Relaxed structures from a DFT study of rutile TiO2 with 2 Sc for Ti and 1 O vacancy in 8 formula units; lowest arrangement found, (001) film at -2% biaxial strain

They can include metastable forms, forms that only their symmetry keeps from distorting, and reference structures, such as a clean host or a free molecule. Many lattices were held, and may come from another functional. Learned potentials proposed many of the starting structures, and made any amorphous part.

A crystal, started in the rutile structure (Sc2Ti6O15), relaxed in r2SCAN+rVV10 while clamped as a (001) film:
{"group": "Imm2", "cell": {"a": 6.23, "b": 12.4, "c": 6.626}, "sites": [["O", "2a", 0, 0, 0.2901], ["O", "2a", 0, 0, 0.6813], ["O", "2b", 0, 0.5, 0.3128], ["O", "4d", 0, 0.2438, 0.6611], ["O", "4d", 0, 0.2441, 0.2856], ["O", "8e", 0.1957, 0.3866, 0.9751], ["O", "8e", 0.2075, 0.116, 0.9921], ["Sc", "4d", 0, 0.2506, 0.9703], ["Ti", "2a", 0, 0, 0.0104], ["Ti", "2b", 0, 0.5, 0.0419], ["Ti", "4d", 0, 0.1168, 0.4962], ["Ti", "4d", 0, 0.3531, 0.4573]]}

A crystal, started in the rutile structure (Sc2Ti6O15), relaxed in LDA while clamped as a (001) film:
{"group": "Imm2", "cell": {"a": 6.186, "b": 12.274, "c": 6.555}, "sites": [["O", "2a", 0, 0, 0.2906], ["O", "2a", 0, 0, 0.6831], ["O", "2b", 0, 0.5, 0.3167], ["O", "4d", 0, 0.2418, 0.2848], ["O", "4d", 0, 0.2446, 0.6613], ["O", "8e", 0.1954, 0.3866, 0.9769], ["O", "8e", 0.2071, 0.1163, 0.9904], ["Sc", "4d", 0, 0.2507, 0.9702], ["Ti", "2a", 0, 0, 0.0072], ["Ti", "2b", 0, 0.5, 0.0441], ["Ti", "4d", 0, 0.1168, 0.4956], ["Ti", "4d", 0, 0.3525, 0.456]]}

A crystal, started in the rutile structure (Sc2Ti6O15), loosely relaxed in PBEsol while clamped as a (001) film:
{"group": "Imm2", "cell": {"a": 6.23, "b": 12.355, "c": 6.652}, "sites": [["O", "2a", 0, 0, 0.3268], ["O", "2b", 0, 0.5, 0.3037], ["O", "2b", 0, 0.5, 0.6934], ["O", "4d", 0, 0.2553, 0.6732], ["O", "4d", 0, 0.257, 0.2974], ["O", "8e", 0.1955, 0.1135, 0.9892], ["O", "8e", 0.2072, 0.3839, 0.0033], ["Sc", "4d", 0, 0.2493, 0.9822], ["Ti", "2a", 0, 0, 0.0567], ["Ti", "2b", 0, 0.5, 0.0259], ["Ti", "4d", 0, 0.1474, 0.4677], ["Ti", "4d", 0, 0.3832, 0.5107]]}
